Relaxed structures from a DFT study of an N dangling bond (backed by two Si) near the interface of nitrided SiO2 on Si(001)

They can include metastable forms and reference structures, such as a clean host or a free molecule. Learned potentials proposed many of the starting structures, and made any amorphous part.

A periodic cell (H4N9O79Si169, charge -1), relaxed in r2SCAN:
261
Lattice="12.1738 0 0 0 12.1738 0 0.1774 0.0424 29.7856" pbc="T T T"
O 0.763 5.779 0.126
O 4.862 9.833 0.184
Si 1.598 0.277 0.328
Si 10.676 11.694 0.296
O 7.175 2.682 0.355
Si 8.754 3.048 0.508
Si 4.041 5.371 0.568
Si 10.764 7.886 0.596
Si 6.373 10.351 0.589
Si 5.785 1.918 0.663
O 1.285 3.425 0.653
Si 8.49 6.989 0.733
Si 3.413 9.277 0.727
Si 0.079 6.345 1.548
Si 9.777 1.248 1.689
Si 1.412 2.196 1.727
Si 10.947 9.879 1.812
Si 4.855 3.651 1.923
Si 8.624 4.951 1.875
Si 3.758 7.286 1.879
Si 7.349 8.639 1.908
Si 6.12 0.03 1.98
Si 2.41 10.944 1.957
Si 11.629 1.829 3.069
Si 10.562 5.441 3.084
Si 1.839 6.752 3.123
Si 8.034 0.615 3.201
Si 6.746 4.326 3.195
Si 5.56 7.914 3.246
Si 9.169 9.282 3.244
Si 0.598 10.298 3.246
Si 3.068 2.964 3.251
Si 4.249 11.645 3.277
Si 9.859 7.326 4.444
Si 0.032 0.027 4.519
Si 7.382 2.471 4.523
Si 11.058 3.639 4.505
Si 2.424 4.878 4.486
Si 6.151 6.101 4.602
Si 1.255 8.504 4.587
Si 4.898 9.764 4.559
Si 3.702 1.239 4.68
Si 8.58 11.03 4.652
Si 1.835 0.618 5.945
Si 5.576 1.859 5.941
Si 9.21 3.077 5.88
Si 0.655 4.273 5.909
Si 4.269 5.484 5.878
Si 8.028 6.723 5.868
Si 11.603 7.917 5.919
Si 3.091 9.134 5.924
Si 6.724 10.381 5.932
Si 10.43 11.612 5.955
Si 6.14 0.023 7.302
Si 9.805 1.268 7.282
Si 1.262 2.466 7.288
Si 4.917 3.687 7.272
Si 8.603 4.905 7.257
Si 0.044 6.098 7.276
Si 3.694 7.3 7.273
Si 7.375 8.536 7.252
Si 11.02 9.753 7.284
Si 2.47 10.956 7.282
Si 7.984 0.629 8.633
Si 3.093 3.068 8.643
Si 6.753 4.312 8.617
Si 10.407 5.514 8.647
Si 1.87 6.706 8.646
Si 5.539 7.914 8.615
Si 9.183 9.151 8.634
Si 4.299 11.58 8.637
Si 11.619 1.868 8.653
Si 0.669 10.337 8.657
Si 3.684 1.232 9.987
Si 7.368 2.468 9.959
Si 11.03 3.704 10.004
Si 2.507 4.901 10.022
Si 6.152 6.122 10.018
Si 9.787 7.335 10.018
Si 1.261 8.513 10.034
Si 4.901 9.735 9.983
Si 8.577 10.971 9.996
Si 0.061 12.187 9.978
Si 5.529 1.855 11.295
Si 9.192 3.095 11.32
Si 6.73 10.346 11.329
Si 10.423 11.57 11.334
Si 1.87 0.605 11.363
Si 0.682 4.288 11.379
Si 4.327 5.543 11.402
Si 7.972 6.722 11.397
Si 11.6 7.932 11.404
Si 3.086 9.127 11.39
Si 9.839 1.262 12.62
Si 6.082 12.185 12.632
Si 1.31 2.444 12.713
Si 4.986 3.677 12.678
Si 8.588 4.874 12.743
Si 7.34 8.555 12.745
Si 2.424 10.941 12.747
Si 12.218 6.095 12.755
Si 3.711 7.359 12.827
Si 10.997 9.779 12.76
Si 7.96 0.663 13.852
Si 11.648 1.818 14.042
Si 3.188 3.057 14.017
Si 4.27 11.56 14.038
Si 6.771 4.254 14.112
Si 10.417 5.42 14.125
Si 1.828 6.736 14.146
Si 9.159 9.185 14.099
Si 5.567 7.981 14.198
Si 0.612 10.357 14.194
Si 8.527 11.136 15.306
Si 3.756 1.23 15.382
Si 7.41 2.363 15.359
Si 2.524 4.843 15.368
Si 9.789 7.291 15.377
Si 12.186 0.053 15.531
Si 11.043 3.57 15.492
Si 6.166 6.05 15.499
Si 1.18 8.526 15.599
Si 4.959 9.887 15.554
Si 5.755 1.287 16.625
Si 1.865 0.919 16.742
Si 9.365 2.416 16.676
Si 0.88 3.872 16.711
Si 4.171 5.822 16.728
Si 7.934 6.974 16.73
Si 6.619 11.229 16.698
Si 10.114 12.179 16.697
Si 3.186 8.895 16.808
Si 11.378 8.072 16.889
H 10.792 9.441 16.941
O 3.708 7.361 17.029
O 7.256 8.493 17.016
O 1.391 2.407 17.283
H 5.582 1.849 17.991
O 0.727 4.893 17.97
O 2.329 12.154 18.01
O 9.018 3.221 18.107
O 4.23 5.169 18.226
N 9.96 11.343 18.245
O 0.415 10.479 18.384
N 7.184 10.807 18.36
Si 7.043 9.102 18.522
N 3.008 9.491 18.45
Si 1.953 10.798 18.826
Si 8.412 6.687 19.029
O 5.567 8.726 19.026
Si 8.474 11.67 19.103
Si 11.192 7.47 19.248
Si 11.198 10.579 19.214
O 8.195 1.099 19.286
O 8.136 8.283 19.416
Si 8.382 2.703 19.512
Si 0.841 5.228 19.548
O 7.142 5.845 19.55
Si 4.073 8.744 19.616
Si 3.811 5.594 19.743
N 9.952 6.208 19.68
O 0.432 6.797 19.729
O 6.905 3.293 19.885
O 3.71 7.198 19.952
O 2.343 4.982 20.085
N 10.967 9.02 20.055
O 11.884 4.347 20.298
O 1.965 11.034 20.421
O 11.338 11.705 20.392
Si 6.549 4.734 20.557
O 8.76 11.151 20.615
Si 10.365 4.8 20.715
O 4.949 4.926 20.684
N 9.394 3.304 20.795
O 4.053 9.634 20.974
Si 10.087 11.675 21.431
Si 2.918 10.581 21.652
Si 10.734 9.013 21.799
O 7.34 4.997 21.945
O 9.832 0.905 22.081
Si 9.306 2.403 22.314
O 10.486 5.343 22.255
O 9.426 8.186 22.251
O 3.467 11.948 22.305
O 10.486 10.497 22.43
O 12.043 8.476 22.588
O 2.171 9.696 22.762
O 7.837 2.24 23.008
O 5.837 0.513 23.067
O 10.384 3.008 23.334
Si 7.048 5.642 23.405
O 5.447 5.529 23.475
O 7.434 7.21 23.546
Si 4.306 0.324 23.564
O 0.417 4.445 23.618
Si 10.981 4.489 23.554
Si 0.944 9.118 23.625
Si 8.741 8.165 23.738
Si 6.986 1.228 23.977
O 2.893 5.235 24.002
O 3.846 1.773 24.157
O 8.392 9.646 24.31
O 7.924 0.064 24.525
O 7.789 4.77 24.541
O 0.372 10.305 24.544
Si 4.367 5.427 24.643
O 1.412 7.923 24.604
Si 1.571 4.639 24.725
H 9.667 7.52 24.662
O 4.161 11.393 24.739
O 10.358 5.026 24.933
O 10.281 11.448 25.072
O 6.186 1.971 25.202
Si 8.721 11.001 25.174
Si 4.637 2.455 25.44
O 4.654 4.08 25.494
O 4.503 6.788 25.506
O 1.872 3.292 25.556
Si 8.961 4.599 25.667
Si 11.656 10.935 25.731
O 1.106 5.658 25.865
O 5.354 9.381 25.886
Si 0.884 7.227 25.97
Si 4.362 10.651 26.148
O 9.025 3.108 26.244
O 11.488 7.422 26.24
Si 5.256 7.859 26.468
O 0.34 12.072 26.481
O 2.976 9.999 26.709
O 8.346 10.771 26.712
O 6.729 7.345 26.801
N 3.779 2.035 26.892
O 8.699 5.64 26.857
O 11.275 9.869 26.876
Si 2.3 2.924 27.079
O 1.686 7.783 27.242
O 9.204 8.19 27.241
Si 10.798 8.41 27.317
O 4.856 11.737 27.254
O 10.832 1.597 27.449
Si 8.142 7.001 27.486
Si 9.312 2.2 27.601
Si 12.218 0.878 27.748
Si 2.86 8.742 27.735
O 1.19 2.005 27.761
O 4.287 7.955 27.768
Si 4.21 0.834 28.047
N 8.216 1.048 27.956
O 2.353 4.243 28.052
Si 8.415 11.616 28.127
O 9.512 3.343 28.804
O 11.332 8.107 28.8
O 2.929 0.35 28.934
O 9.851 11.218 28.908
O 7.309 10.777 29.016
O 5.249 1.505 29.07
O 7.933 6.8 29.064
H 5.135 5.618 29.201
O 2.555 9.185 29.246
N 0.191 0.105 29.327
Si 2.101 4.7 29.604

A periodic cell (H4N9O79Si169, charge +1), relaxed in r2SCAN:
261
Lattice="12.1738 0 0 0 12.1738 0 0.1774 0.0424 29.7856" pbc="T T T"
O 0.762 5.762 0.134
O 4.863 9.826 0.202
Si 1.609 0.263 0.311
Si 10.687 11.697 0.276
O 7.189 2.656 0.391
Si 8.762 3.046 0.496
Si 4.042 5.364 0.545
Si 5.786 1.905 0.644
O 1.3 3.4 0.641
Si 10.77 7.892 0.58
Si 6.373 10.349 0.576
Si 8.491 6.992 0.714
Si 3.406 9.268 0.71
Si 0.086 6.347 1.543
Si 9.792 1.25 1.711
Si 1.418 2.193 1.733
Si 10.943 9.881 1.824
Si 4.862 3.66 1.927
Si 8.621 4.954 1.889
Si 3.758 7.272 1.882
Si 7.351 8.633 1.92
Si 6.117 0.024 2.003
Si 2.414 10.94 1.964
Si 11.641 1.827 3.077
Si 10.565 5.443 3.078
Si 1.837 6.754 3.122
Si 8.037 0.614 3.197
Si 3.082 2.96 3.248
Si 6.751 4.319 3.194
Si 5.555 7.913 3.241
Si 9.168 9.283 3.246
Si 0.596 10.309 3.243
Si 4.247 11.635 3.284
Si 0.035 0.032 4.542
Si 7.382 2.471 4.543
Si 11.065 3.646 4.514
Si 2.429 4.882 4.494
Si 9.862 7.318 4.458
Si 6.154 6.098 4.61
Si 1.257 8.503 4.593
Si 4.902 9.754 4.579
Si 3.701 1.242 4.692
Si 8.58 11.03 4.667
Si 5.579 1.851 5.949
Si 9.22 3.075 5.884
Si 0.663 4.272 5.912
Si 4.273 5.483 5.881
Si 8.028 6.718 5.873
Si 11.605 7.92 5.923
Si 3.087 9.134 5.931
Si 6.726 10.382 5.943
Si 1.84 0.617 5.957
Si 10.431 11.61 5.964
Si 6.142 0.021 7.321
Si 9.808 1.268 7.296
Si 1.265 2.468 7.303
Si 4.917 3.684 7.282
Si 8.606 4.901 7.269
Si 0.051 6.099 7.286
Si 3.695 7.298 7.285
Si 7.379 8.531 7.264
Si 11.02 9.75 7.299
Si 2.473 10.955 7.298
Si 7.987 0.629 8.644
Si 6.756 4.308 8.622
Si 5.54 7.914 8.621
Si 9.185 9.147 8.645
Si 4.301 11.578 8.649
Si 11.623 1.867 8.664
Si 3.096 3.07 8.652
Si 10.41 5.515 8.652
Si 1.873 6.705 8.655
Si 0.671 10.336 8.666
Si 3.685 1.231 9.997
Si 7.368 2.466 9.971
Si 11.032 3.703 10.013
Si 2.51 4.9 10.034
Si 6.154 6.12 10.024
Si 9.789 7.332 10.029
Si 1.262 8.512 10.044
Si 4.903 9.733 9.995
Si 8.578 10.969 10.006
Si 0.063 12.185 9.99
Si 5.529 1.855 11.303
Si 9.193 3.096 11.327
Si 6.732 10.344 11.337
Si 10.423 11.568 11.342
Si 1.873 0.605 11.37
Si 0.685 4.288 11.387
Si 4.33 5.543 11.409
Si 7.973 6.719 11.403
Si 11.601 7.93 11.413
Si 3.087 9.125 11.399
Si 9.839 1.26 12.626
Si 6.082 12.184 12.638
Si 1.31 2.443 12.719
Si 4.988 3.677 12.684
Si 8.588 4.873 12.75
Si 12.219 6.093 12.761
Si 3.714 7.358 12.833
Si 7.342 8.554 12.75
Si 10.997 9.777 12.767
Si 2.424 10.94 12.753
Si 7.959 0.663 13.856
Si 11.649 1.817 14.047
Si 3.19 3.056 14.022
Si 4.27 11.559 14.043
Si 6.773 4.254 14.119
Si 10.417 5.42 14.132
Si 9.158 9.182 14.107
Si 1.83 6.735 14.153
Si 5.568 7.98 14.206
Si 0.612 10.357 14.2
Si 8.527 11.135 15.309
Si 3.757 1.229 15.386
Si 7.41 2.361 15.362
Si 2.525 4.841 15.368
Si 9.791 7.29 15.381
Si 12.185 0.051 15.535
Si 11.043 3.569 15.494
Si 6.17 6.051 15.502
Si 1.177 8.525 15.6
Si 4.963 9.888 15.558
Si 5.755 1.291 16.63
Si 1.865 0.915 16.746
Si 9.366 2.416 16.681
Si 0.883 3.871 16.718
Si 4.172 5.82 16.735
Si 7.934 6.978 16.74
Si 6.618 11.232 16.706
Si 10.113 12.177 16.703
Si 3.184 8.894 16.813
Si 11.378 8.075 16.895
H 10.792 9.444 16.925
O 3.708 7.359 17.012
O 7.257 8.497 17.013
O 1.39 2.405 17.279
H 5.578 1.861 17.991
O 0.729 4.894 17.97
O 2.332 12.147 18.005
O 9.017 3.225 18.103
O 4.227 5.167 18.227
N 9.958 11.34 18.243
N 3.005 9.487 18.448
O 0.411 10.479 18.376
N 7.184 10.809 18.358
Si 7.041 9.105 18.523
Si 1.95 10.794 18.826
Si 8.411 6.691 19.041
O 5.563 8.728 19.015
Si 8.474 11.673 19.107
Si 11.199 10.581 19.216
O 8.196 1.102 19.276
Si 11.192 7.471 19.255
O 8.135 8.289 19.417
Si 8.381 2.706 19.512
Si 0.842 5.229 19.552
O 7.14 5.848 19.553
Si 4.072 8.742 19.619
Si 3.81 5.592 19.748
N 9.952 6.212 19.68
O 0.434 6.8 19.725
O 6.905 3.296 19.881
O 3.71 7.197 19.947
O 2.342 4.98 20.086
N 10.967 9.022 20.056
O 11.882 4.349 20.296
O 1.959 11.028 20.419
O 11.338 11.71 20.388
Si 6.548 4.734 20.558
O 8.762 11.156 20.617
Si 10.364 4.801 20.714
O 4.948 4.925 20.686
N 9.395 3.306 20.792
O 4.052 9.634 20.973
Si 10.091 11.68 21.432
Si 2.915 10.581 21.649
Si 10.733 9.016 21.8
O 7.34 4.995 21.947
O 9.835 0.908 22.085
Si 9.305 2.406 22.311
O 10.481 5.348 22.253
O 9.421 8.193 22.251
O 3.463 11.949 22.299
O 10.492 10.501 22.431
O 12.04 8.469 22.587
O 2.169 9.699 22.763
O 7.833 2.242 22.999
O 5.836 0.511 23.063
O 10.373 3.015 23.34
Si 7.045 5.643 23.403
Si 10.976 4.494 23.549
O 5.445 5.529 23.477
Si 4.304 0.328 23.553
O 0.412 4.447 23.613
O 7.432 7.21 23.552
Si 0.945 9.108 23.618
Si 8.738 8.167 23.736
Si 6.985 1.23 23.965
O 2.89 5.233 24.004
O 3.846 1.779 24.148
O 8.387 9.646 24.318
O 7.925 0.072 24.527
O 7.783 4.771 24.547
Si 4.363 5.426 24.641
O 1.42 7.913 24.597
O 0.371 10.284 24.553
Si 1.565 4.636 24.717
H 9.666 7.526 24.663
O 4.156 11.404 24.738
O 10.358 5.033 24.933
O 10.281 11.449 25.075
O 6.189 1.973 25.199
Si 8.72 11.005 25.164
Si 4.642 2.459 25.424
O 1.862 3.284 25.549
O 4.648 4.082 25.499
O 4.497 6.784 25.512
Si 8.962 4.603 25.659
Si 11.654 10.928 25.724
O 1.101 5.649 25.868
O 5.351 9.379 25.878
Si 0.888 7.22 25.959
Si 4.361 10.65 26.134
O 9.03 3.111 26.246
O 11.492 7.429 26.235
Si 5.255 7.858 26.46
O 0.342 12.068 26.476
O 2.974 10.005 26.707
O 8.346 10.79 26.712
O 6.729 7.351 26.804
N 3.782 2.032 26.883
O 8.702 5.635 26.862
O 11.269 9.881 26.89
Si 2.303 2.918 27.062
O 1.688 7.776 27.238
O 9.208 8.19 27.26
Si 10.802 8.413 27.308
O 4.863 11.725 27.254
O 10.835 1.597 27.47
Si 8.142 6.999 27.476
Si 9.317 2.21 27.595
Si 12.227 0.88 27.728
Si 2.86 8.739 27.718
O 1.203 1.997 27.767
O 4.292 7.963 27.77
Si 4.215 0.83 28.024
N 8.225 1.065 27.997
O 2.353 4.237 28.043
Si 8.415 11.627 28.119
O 9.516 3.358 28.805
O 11.345 8.112 28.797
O 2.946 0.347 28.939
O 9.847 11.222 28.916
O 7.309 10.788 29.018
O 5.257 1.498 29.06
O 7.926 6.794 29.062
H 5.15 5.618 29.193
O 2.552 9.184 29.238
N 0.201 0.102 29.326
Si 2.099 4.686 29.587

A periodic cell (H4N9O79Si169, net moment 1 μB), relaxed in r2SCAN:
261
Lattice="12.1738 0 0 0 12.1738 0 0.1774 0.0424 29.7856" pbc="T T T"
O 0.762 5.77 0.128
O 4.863 9.831 0.192
Si 1.604 0.27 0.318
Si 10.682 11.696 0.283
O 7.183 2.666 0.374
Si 8.758 3.049 0.5
O 1.293 3.411 0.644
Si 4.041 5.367 0.553
Si 10.767 7.891 0.587
Si 6.373 10.351 0.58
Si 5.785 1.91 0.652
Si 8.49 6.992 0.722
Si 3.409 9.273 0.716
Si 0.083 6.347 1.543
Si 9.785 1.25 1.701
Si 1.415 2.195 1.729
Si 10.944 9.882 1.818
Si 4.858 3.657 1.925
Si 8.622 4.954 1.883
Si 3.757 7.279 1.879
Si 7.349 8.637 1.914
Si 6.118 0.027 1.993
Si 2.413 10.942 1.96
Si 11.636 1.828 3.073
Si 10.564 5.443 3.08
Si 1.838 6.754 3.121
Si 8.036 0.615 3.198
Si 3.075 2.962 3.248
Si 6.748 4.322 3.193
Si 5.556 7.914 3.242
Si 9.168 9.283 3.244
Si 0.596 10.305 3.244
Si 4.247 11.639 3.281
Si 0.034 0.03 4.531
Si 7.382 2.472 4.534
Si 11.062 3.643 4.509
Si 2.427 4.88 4.488
Si 9.861 7.322 4.451
Si 6.152 6.1 4.605
Si 1.256 8.504 4.588
Si 4.9 9.758 4.57
Si 3.702 1.241 4.686
Si 8.58 11.03 4.66
Si 5.577 1.855 5.945
Si 9.216 3.076 5.882
Si 0.66 4.273 5.909
Si 4.271 5.484 5.879
Si 8.028 6.721 5.87
Si 11.604 7.918 5.92
Si 3.088 9.134 5.927
Si 6.725 10.381 5.938
Si 1.838 0.617 5.951
Si 10.431 11.611 5.959
Si 6.141 0.022 7.311
Si 9.807 1.268 7.289
Si 1.264 2.467 7.295
Si 4.917 3.686 7.277
Si 8.605 4.903 7.262
Si 0.048 6.098 7.28
Si 3.694 7.299 7.279
Si 7.377 8.533 7.257
Si 11.02 9.751 7.291
Si 2.472 10.956 7.29
Si 7.985 0.628 8.638
Si 3.095 3.07 8.647
Si 6.754 4.31 8.619
Si 10.409 5.514 8.648
Si 1.872 6.705 8.65
Si 5.539 7.913 8.617
Si 9.184 9.149 8.639
Si 4.3 11.579 8.643
Si 11.621 1.868 8.658
Si 0.67 10.336 8.661
Si 3.685 1.231 9.991
Si 7.368 2.468 9.964
Si 11.031 3.704 10.007
Si 2.509 4.901 10.028
Si 6.153 6.121 10.02
Si 9.788 7.333 10.023
Si 1.261 8.512 10.038
Si 4.902 9.734 9.989
Si 8.578 10.969 10
Si 0.062 12.186 9.983
Si 5.529 1.855 11.299
Si 9.193 3.095 11.323
Si 6.732 10.345 11.332
Si 10.423 11.569 11.337
Si 1.872 0.605 11.366
Si 0.683 4.288 11.383
Si 4.329 5.543 11.405
Si 7.973 6.72 11.399
Si 11.601 7.931 11.408
Si 3.087 9.126 11.394
Si 9.839 1.261 12.622
Si 6.082 12.184 12.634
Si 1.31 2.444 12.715
Si 4.987 3.677 12.681
Si 8.588 4.873 12.746
Si 7.341 8.554 12.747
Si 2.424 10.941 12.75
Si 12.219 6.094 12.758
Si 3.713 7.359 12.83
Si 10.997 9.778 12.763
Si 7.96 0.663 13.853
Si 11.648 1.817 14.044
Si 3.188 3.056 14.019
Si 4.271 11.559 14.04
Si 6.772 4.254 14.114
Si 10.417 5.42 14.127
Si 1.829 6.735 14.149
Si 9.159 9.183 14.102
Si 5.569 7.981 14.201
Si 0.612 10.357 14.196
Si 8.527 11.135 15.306
Si 3.756 1.23 15.383
Si 7.41 2.362 15.36
Si 2.524 4.842 15.368
Si 9.79 7.29 15.379
Si 12.186 0.052 15.532
Si 11.043 3.57 15.492
Si 6.168 6.05 15.501
Si 1.18 8.525 15.599
Si 4.96 9.887 15.556
Si 5.755 1.288 16.626
Si 1.865 0.917 16.743
Si 9.365 2.415 16.677
Si 0.881 3.871 16.713
Si 4.172 5.821 16.73
Si 7.935 6.975 16.733
Si 6.619 11.23 16.7
Si 10.113 12.178 16.698
Si 3.186 8.894 16.809
Si 11.378 8.073 16.889
H 10.792 9.442 16.932
O 3.708 7.36 17.021
O 7.257 8.494 17.014
O 1.391 2.406 17.28
H 5.581 1.854 17.99
O 0.727 4.893 17.969
O 2.33 12.151 18.007
O 9.017 3.223 18.104
O 4.23 5.168 18.226
N 9.96 11.342 18.242
N 3.007 9.489 18.448
O 0.413 10.479 18.379
N 7.184 10.807 18.358
Si 7.042 9.103 18.521
Si 1.952 10.796 18.824
Si 8.412 6.689 19.033
O 5.566 8.726 19.02
Si 8.474 11.671 19.103
Si 11.193 7.471 19.249
Si 11.198 10.58 19.213
O 8.195 1.1 19.281
O 8.136 8.285 19.416
Si 8.381 2.704 19.511
Si 0.842 5.228 19.549
O 7.142 5.846 19.55
Si 4.073 8.742 19.616
Si 3.811 5.593 19.744
N 9.952 6.21 19.677
O 0.433 6.798 19.726
O 6.905 3.293 19.883
O 3.71 7.197 19.95
O 2.343 4.981 20.084
N 10.967 9.021 20.053
O 11.883 4.348 20.297
O 1.961 11.029 20.419
O 11.338 11.707 20.389
Si 6.548 4.734 20.556
O 8.761 11.153 20.615
Si 10.365 4.801 20.712
O 4.949 4.925 20.684
N 9.395 3.305 20.792
O 4.053 9.633 20.972
Si 10.089 11.677 21.429
Si 2.916 10.579 21.649
Si 10.733 9.014 21.797
O 7.339 4.996 21.945
O 9.833 0.906 22.083
O 9.423 8.189 22.249
Si 9.306 2.404 22.31
O 10.483 5.345 22.253
O 3.463 11.948 22.301
O 10.487 10.498 22.429
O 12.041 8.473 22.585
O 2.171 9.695 22.762
O 7.835 2.241 23.001
O 5.835 0.514 23.061
O 10.378 3.011 23.335
Si 7.046 5.643 23.402
Si 10.978 4.491 23.549
O 5.446 5.531 23.475
O 7.433 7.21 23.549
Si 4.304 0.326 23.555
O 0.414 4.446 23.615
Si 0.943 9.114 23.619
Si 8.74 8.166 23.735
Si 6.984 1.23 23.967
O 2.891 5.234 24.001
O 3.845 1.776 24.151
O 8.39 9.646 24.313
O 7.921 0.067 24.523
O 7.785 4.77 24.542
O 0.371 10.299 24.543
Si 4.364 5.427 24.64
O 1.411 7.92 24.601
Si 1.567 4.638 24.719
H 9.667 7.524 24.66
O 4.16 11.399 24.737
O 10.358 5.029 24.931
O 10.279 11.452 25.071
O 6.187 1.973 25.197
Si 8.719 11.004 25.166
Si 4.639 2.457 25.429
O 4.649 4.081 25.495
O 4.498 6.785 25.509
O 1.867 3.288 25.551
Si 8.961 4.602 25.66
Si 11.654 10.932 25.723
O 1.105 5.654 25.866
O 5.351 9.379 25.881
Si 0.883 7.223 25.965
Si 4.362 10.65 26.139
O 9.027 3.11 26.244
O 11.487 7.421 26.241
Si 5.254 7.859 26.463
O 0.339 12.07 26.477
O 2.974 10.002 26.705
O 8.346 10.782 26.71
O 6.726 7.348 26.805
N 3.782 2.033 26.886
O 8.699 5.639 26.857
O 11.271 9.873 26.875
Si 2.303 2.921 27.068
O 1.684 7.78 27.24
O 9.204 8.191 27.251
Si 10.798 8.412 27.311
O 4.859 11.73 27.253
O 10.836 1.602 27.461
Si 8.141 7 27.48
Si 9.315 2.207 27.596
Si 12.223 0.88 27.736
Si 2.858 8.742 27.724
O 1.199 1.999 27.762
O 4.287 7.96 27.768
Si 4.212 0.832 28.033
N 8.222 1.058 27.976
O 2.353 4.24 28.045
Si 8.416 11.623 28.12
O 9.513 3.353 28.803
O 11.337 8.116 28.798
O 2.938 0.349 28.936
O 9.851 11.221 28.909
O 7.311 10.785 29.017
O 5.254 1.5 29.063
O 7.93 6.796 29.062
H 5.143 5.618 29.194
O 2.553 9.188 29.239
N 0.196 0.104 29.326
Si 2.099 4.693 29.593
